Relaxed point defects in ThMo6S8 (R-3)

Each is one defect in a periodic cell, named by the atoms that it adds and removes. Nearby atoms may have rearranged, and its site needn't be the most stable one. Unless it was free, the lattice is the bulk crystal's, which may come from another functional.

One S vacancy (Mo24S31Th4), relaxed in r2SCAN+rVV10:
59
Lattice="0 10.4688 3.8168 9.0662 -5.2344 3.8168 9.0662 5.2344 -3.8168" pbc="T T T"
Th 9.066 5.234 -3.771
S 7.438 2.312 -0.984
S 12.411 5.286 -0.984
S 7.349 8.105 -0.984
Mo 14.228 1.243 -0.81
Mo 5.198 1.253 -0.813
Mo 3.029 2.76 -0.81
Mo 12.061 2.76 -0.807
Mo 5.426 3.878 -0.807
Mo 14.448 3.875 -0.813
Mo 9.712 9.065 -0.807
Mo 7.553 10.575 -0.813
Mo 9.942 11.7 -0.81
Mo 8.214 4.043 0.794
Mo 10.524 5.092 0.794
Mo 8.46 6.568 0.794
S 6.258 -0.315 0.948
S 10.166 2.596 0.947
S 6.231 5.601 0.947
S 15.276 5.577 0.948
S 10.801 7.506 0.947
S 5.664 10.441 0.948
S 15.377 -0.31 0.955
S 1.109 2.541 0.955
S 4.548 2.627 1.045
S 13.583 2.625 1.045
S 9.068 10.451 1.045
S 10.712 13.472 0.955
S 9.071 -0.009 2.766
S 4.523 7.852 2.766
S 13.605 7.86 2.766
S 7.372 -2.975 2.866
S 12.494 0.037 2.87
S 7.327 2.935 2.88
S 2.851 4.864 2.87
S 11.927 4.878 2.88
S 7.944 7.89 2.88
S 17.023 7.872 2.866
S 2.803 10.806 2.866
S 11.853 10.802 2.87
Mo 9.701 3.852 3.014
Mo 7.552 5.375 3.014
Mo 9.946 6.475 3.014
Th 4.557 2.612 3.817
Th 13.592 2.641 3.817
Th 9.05 10.451 3.817
Mo 8.192 -1.264 4.619
Mo 10.589 -0.151 4.625
Mo 8.419 1.37 4.623
Mo 3.641 6.609 4.625
Mo 12.736 6.606 4.623
Mo 6.043 7.727 4.623
Mo 15.131 7.726 4.619
Mo 3.876 9.241 4.619
Mo 12.969 9.246 4.625
S 10.805 2.269 4.763
S 5.629 5.212 4.763
S 10.765 8.223 4.763
S 9.066 5.234 4.898
